Relaxed point defects in TiRuO3 (R-3)

Each is one defect in a periodic cell, named by the atoms that it adds and removes. Nearby atoms may have rearranged, and its site needn't be the most stable one. Unless it was free, the lattice is the bulk crystal's, which may come from another functional.

N in place of one O atom (NO47Ru16Ti16, charge +1), loosely relaxed in r2SCAN+rVV10:
80
Lattice="-5.2593 -9.1093 0 -10.5185 0 0 -5.2593 -3.0364 -8.6024" pbc="T T T"
Ru -15.773 -9.097 -8.483
Ru -10.507 -9.103 -8.497
Ru -7.895 -4.559 -8.504
Ru -13.146 -4.537 -8.487
O -9.574 -10.677 -7.509
O -14.839 -10.642 -7.478
O -17.583 -9.15 -7.481
O -12.322 -9.121 -7.489
O -14.877 -7.518 -7.494
O -9.638 -7.518 -7.482
O -12.195 -6.083 -7.498
O -6.97 -6.124 -7.505
O -14.966 -4.574 -7.525
O -9.697 -4.562 -7.486
O -12.285 -2.975 -7.461
O -7.042 -2.973 -7.507
Ti -5.261 -3.027 -6.702
Ti -13.122 -7.56 -6.632
Ti -7.88 -7.627 -6.622
Ti -10.504 -3.017 -6.601
Ti -13.151 -10.592 -6.268
Ti -15.799 -6.092 -6.309
Ti -10.477 -6.06 -6.264
Ti -18.435 -10.688 -6.24
O -16.672 -10.704 -5.386
O -11.394 -10.706 -5.408
O -8.713 -9.099 -5.39
O -13.941 -9.023 -5.382
O -16.707 -7.552 -5.398
O -11.442 -7.527 -5.389
O -14.03 -6.111 -5.448
O -8.73 -6.101 -5.391
O -11.329 -4.515 -5.404
O -6.061 -4.528 -5.442
O -8.807 -2.971 -5.389
N -14.158 -3.112 -5.293
Ru -13.168 -4.535 -4.485
Ru -15.773 -9.112 -4.402
Ru -10.527 -9.108 -4.394
Ru -7.836 -4.514 -4.397
Ru -7.891 -7.591 -4.198
Ru -13.139 -7.518 -4.187
Ru -5.26 -3.066 -4.246
Ru -10.505 -3.037 -4.181
O -6.961 -9.166 -3.205
O -12.231 -9.098 -3.185
O -14.961 -7.618 -3.201
O -9.702 -7.613 -3.191
O -7.011 -5.993 -3.19
O -9.525 -4.572 -3.202
O -4.326 -4.63 -3.182
O -12.32 -3.121 -3.186
O -4.408 -1.475 -3.177
O -9.64 -1.449 -3.188
O -12.217 -5.978 -3.147
O -7.112 -3.02 -3.145
Ti -10.488 -6.057 -2.306
Ti -5.261 -6.087 -2.328
Ti -7.889 -1.479 -2.308
Ti -2.644 -1.536 -2.33
Ti -15.794 -9.12 -1.982
Ti -10.515 -9.096 -1.964
Ti -13.151 -4.575 -1.964
Ti -7.869 -4.52 -1.939
O -14.049 -9.166 -1.094
O -8.755 -9.167 -1.107
O -11.312 -7.559 -1.077
O -6.075 -7.561 -1.098
O -14.066 -6.046 -1.083
O -8.812 -5.998 -1.078
O -11.388 -4.618 -1.087
O -6.135 -4.61 -1.08
O -8.712 -2.981 -1.077
O -3.427 -3.036 -1.101
O -11.465 -1.499 -1.108
O -6.187 -1.456 -1.082
Ru -13.132 -7.594 -0.091
Ru -7.888 -7.576 -0.091
Ru -10.518 -3.041 -0.108
Ru -5.248 -3.021 -0.086

N in place of one O atom (NO47Ru16Ti16, atomic moments summing to 1 μB), relaxed in r2SCAN+rVV10:
80
Lattice="-5.2593 -9.1093 0 -10.5185 0 0 -5.2593 -3.0364 -8.6024" pbc="T T T"
Ru -15.777 -9.107 -8.497
Ru -10.51 -9.105 -8.505
Ru -7.893 -4.56 -8.51
Ru -13.146 -4.547 -8.494
O -14.842 -10.655 -7.493
O -9.577 -10.658 -7.509
O -17.585 -9.146 -7.496
O -12.321 -9.131 -7.497
O -14.887 -7.525 -7.502
O -9.636 -7.526 -7.492
O -12.199 -6.097 -7.5
O -6.971 -6.121 -7.507
O -14.966 -4.591 -7.527
O -9.696 -4.574 -7.497
O -12.267 -2.973 -7.481
O -7.029 -2.978 -7.514
Ti -5.234 -3.024 -6.673
Ti -13.135 -7.576 -6.625
Ti -7.875 -7.633 -6.626
Ti -10.511 -3.024 -6.612
Ti -13.147 -10.617 -6.291
Ti -15.789 -6.081 -6.313
Ti -10.486 -6.07 -6.284
Ti -18.444 -10.706 -6.233
O -16.659 -10.7 -5.395
O -11.402 -10.704 -5.411
O -13.952 -9.057 -5.404
O -8.711 -9.093 -5.397
O -16.702 -7.549 -5.407
O -11.442 -7.543 -5.401
O -14.023 -6.119 -5.437
O -8.74 -6.12 -5.404
O -11.327 -4.526 -5.411
O -6.061 -4.525 -5.437
O -8.809 -2.99 -5.405
N -14.15 -3.08 -5.332
Ru -13.156 -4.529 -4.473
Ru -15.774 -9.112 -4.411
Ru -10.525 -9.112 -4.402
Ru -7.851 -4.534 -4.41
Ru -13.145 -7.557 -4.206
Ru -7.884 -7.594 -4.204
Ru -5.267 -3.054 -4.234
Ru -10.505 -3.044 -4.199
O -6.959 -9.162 -3.207
O -12.228 -9.123 -3.19
O -14.959 -7.621 -3.203
O -9.696 -7.621 -3.199
O -12.233 -6.008 -3.162
O -7.008 -6 -3.195
O -9.543 -4.586 -3.206
O -4.33 -4.622 -3.193
O -12.315 -3.092 -3.189
O -7.119 -3.037 -3.156
O -9.642 -1.454 -3.197
O -4.4 -1.471 -3.184
Ti -10.505 -6.07 -2.317
Ti -5.253 -6.084 -2.327
Ti -7.895 -1.498 -2.306
Ti -2.64 -1.535 -2.327
Ti -15.789 -9.119 -1.992
Ti -10.517 -9.106 -1.98
Ti -13.146 -4.573 -1.997
Ti -7.878 -4.539 -1.963
O -14.049 -9.172 -1.097
O -8.759 -9.169 -1.113
O -11.317 -7.568 -1.092
O -6.075 -7.562 -1.107
O -14.071 -6.042 -1.099
O -8.815 -6.016 -1.092
O -11.391 -4.624 -1.108
O -6.14 -4.615 -1.097
O -8.717 -2.994 -1.088
O -3.436 -3.033 -1.114
O -11.458 -1.491 -1.112
O -6.185 -1.469 -1.092
Ru -13.135 -7.592 -0.097
Ru -7.885 -7.584 -0.1
Ru -10.526 -3.043 -0.113
Ru -5.25 -3.031 -0.099

N in place of one O atom (NO119Ru40Ti40, charge -1), relaxed in r2SCAN+rVV10:
200
Lattice="13.1482 4.5547 0 7.8889 -10.6275 -4.3012 2.6296 10.6275 -8.6024" pbc="T T T"
O 14.049 0.074 -11.81
O 11.452 1.517 -11.801
O 16.712 1.492 -11.802
O 13.964 3.017 -11.815
O 19.223 3.01 -11.797
O 16.658 4.618 -11.792
O 21.909 4.619 -11.805
O 19.339 6.036 -11.793
Ti 10.577 0.014 -10.914
Ti 15.772 0.017 -10.919
Ti 13.155 4.52 -10.926
Ti 7.886 4.553 -10.913
Ti 18.407 4.558 -10.913
Ti 18.407 1.518 -10.591
Ti 10.524 6.069 -10.591
Ti 15.767 6.07 -10.591
Ti 21.047 6.058 -10.595
Ti 13.105 1.452 -10.53
O 9.694 -1.489 -9.714
O 14.958 -1.488 -9.712
O 17.48 0.04 -9.711
O 9.629 1.45 -9.703
O 14.914 1.459 -9.702
O 20.157 1.456 -9.712
O 7.071 3.061 -9.709
O 12.317 3.074 -9.7
O 17.594 3.065 -9.708
O 9.585 4.592 -9.707
O 14.847 4.593 -9.703
O 20.101 4.587 -9.705
O 7.005 6.009 -9.708
O 12.268 6 -9.712
O 17.519 6.01 -9.707
O 9.701 7.618 -9.708
O 14.956 7.621 -9.708
O 12.215 9.141 -9.709
O 17.474 9.147 -9.707
O 14.889 10.557 -9.712
O 17.587 12.175 -9.704
N 12.206 0.025 -9.64
Ru 7.891 -1.519 -8.707
Ru 13.135 -1.495 -8.744
Ru 18.406 -1.518 -8.704
Ru 10.509 3.035 -8.704
Ru 15.781 3.037 -8.705
Ru 7.89 7.592 -8.704
Ru 13.145 7.585 -8.704
Ru 18.406 7.592 -8.706
Ru 10.519 12.148 -8.704
Ru 15.771 12.139 -8.705
Ru 10.524 -0.004 -8.525
Ru 15.781 -0.005 -8.505
Ru 21.033 0.003 -8.5
Ru 7.886 4.554 -8.5
Ru 13.147 4.552 -8.501
Ru 18.404 4.557 -8.5
Ru 5.26 9.114 -8.498
Ru 10.517 9.109 -8.499
Ru 15.775 9.109 -8.501
Ru 13.146 13.667 -8.497
O 8.816 -6.105 -7.498
O 11.332 -4.583 -7.497
O 8.763 -2.971 -7.491
O 14.041 -2.997 -7.461
O 19.286 -2.97 -7.496
O 11.438 -1.575 -7.481
O 16.71 -1.56 -7.496
O 8.662 -0.023 -7.466
O 13.98 -0.031 -7.486
O 19.219 -0.025 -7.496
O 6.132 1.586 -7.492
O 11.392 1.588 -7.484
O 16.663 1.582 -7.496
O 8.808 3.002 -7.488
O 14.078 2.993 -7.499
O 19.34 3.004 -7.493
O 6.075 4.527 -7.496
O 11.333 4.524 -7.492
O 16.595 4.529 -7.489
O 8.768 6.138 -7.495
O 14.032 6.139 -7.492
O 6.191 7.557 -7.497
O 11.446 7.552 -7.496
O 16.706 7.555 -7.495
O 3.45 9.061 -7.508
O 8.708 9.084 -7.496
O 13.962 9.078 -7.497
O 11.402 10.693 -7.497
O 16.656 10.691 -7.494
O 14.073 12.105 -7.5
Ti 10.518 -3.032 -6.613
Ti 15.769 -3.037 -6.609
Ti 21.035 -3.033 -6.612
Ti 7.884 1.514 -6.607
Ti 13.139 1.503 -6.625
Ti 18.407 1.523 -6.611
Ti 5.257 6.077 -6.615
Ti 10.516 6.067 -6.613
Ti 15.777 6.07 -6.612
Ti 13.148 10.626 -6.614
Ti 10.515 -6.071 -6.287
Ti 7.886 -1.508 -6.283
Ti 13.15 -1.532 -6.317
Ti 18.4 -1.52 -6.287
Ti 5.255 3.039 -6.288
Ti 10.515 3.033 -6.287
Ti 15.768 3.033 -6.292
Ti 2.621 7.603 -6.293
Ti 7.889 7.598 -6.291
Ti 13.147 7.589 -6.289
O 9.583 -7.546 -5.41
O 7 -6.128 -5.413
O 12.265 -6.133 -5.41
O 9.697 -4.526 -5.406
O 14.972 -4.536 -5.388
O 20.217 -4.524 -5.407
O 6.95 -2.994 -5.399
O 12.213 -3.008 -5.401
O 17.472 -2.994 -5.404
O 9.626 -1.586 -5.398
O 14.896 -1.585 -5.4
O 7.053 0.034 -5.391
O 12.329 0.021 -5.412
O 17.586 0.03 -5.407
O 4.325 1.559 -5.401
O 9.584 1.558 -5.397
O 14.844 1.555 -5.405
O 6.994 2.971 -5.397
O 12.267 2.972 -5.408
O 17.518 2.972 -5.403
O 4.44 4.588 -5.406
O 9.696 4.584 -5.405
O 14.957 4.584 -5.407
O 6.955 6.115 -5.406
O 12.215 6.11 -5.407
O 4.378 7.531 -5.411
O 9.635 7.525 -5.407
O 14.893 7.527 -5.407
O 12.33 9.137 -5.409
O 14.846 10.667 -5.406
Ru 10.52 -9.107 -4.405
Ru 13.148 -4.556 -4.401
Ru 18.406 -4.551 -4.399
Ru 7.886 -4.55 -4.402
Ru 5.25 0.001 -4.394
Ru 10.518 -0.002 -4.405
Ru 15.774 0 -4.401
Ru 2.627 4.556 -4.402
Ru 7.884 4.557 -4.4
Ru 13.145 4.553 -4.402
Ru 7.884 -7.581 -4.202
Ru 13.145 -7.587 -4.201
Ru 5.253 -3.035 -4.195
Ru 10.516 -3.038 -4.197
Ru 15.776 -3.037 -4.19
Ru 7.885 1.521 -4.192
Ru 13.144 1.515 -4.207
Ru 5.253 6.082 -4.202
Ru 10.516 6.072 -4.198
Ru 15.772 6.075 -4.196
O 6.076 -7.616 -3.194
O 8.767 -6.004 -3.199
O 6.188 -4.591 -3.192
O 11.445 -4.594 -3.195
O 8.704 -3.064 -3.191
O 13.963 -3.067 -3.189
O 6.137 -1.453 -3.19
O 11.399 -1.455 -3.195
O 16.658 -1.45 -3.191
O 3.548 -0.035 -3.188
O 8.817 -0.04 -3.197
O 14.076 -0.036 -3.192
O 6.075 1.488 -3.19
O 11.334 1.489 -3.194
O 16.589 1.491 -3.191
O 3.509 3.104 -3.194
O 8.77 3.106 -3.193
O 14.021 3.097 -3.194
O 6.186 4.528 -3.192
O 11.446 4.517 -3.195
O 8.706 6.045 -3.193
O 13.96 6.046 -3.193
Ti 2.621 -1.516 -2.31
Ti 7.885 -1.519 -2.312
Ti 13.146 -1.519 -2.315
Ti 5.261 3.04 -2.313
Ti 10.518 3.035 -2.309
Ti 5.252 0.003 -1.982
Ti 10.513 -0.001 -1.991
Ti 15.775 0.002 -1.987
Ti 7.888 4.557 -1.986
Ti 13.145 4.556 -1.985
O 4.327 -1.484 -1.106
O 1.733 -0.073 -1.104
O 7.006 -0.064 -1.104
O 9.698 1.542 -1.111
O 4.444 1.551 -1.113
O 6.961 3.073 -1.108
O 12.215 3.073 -1.104
O 9.637 4.492 -1.105
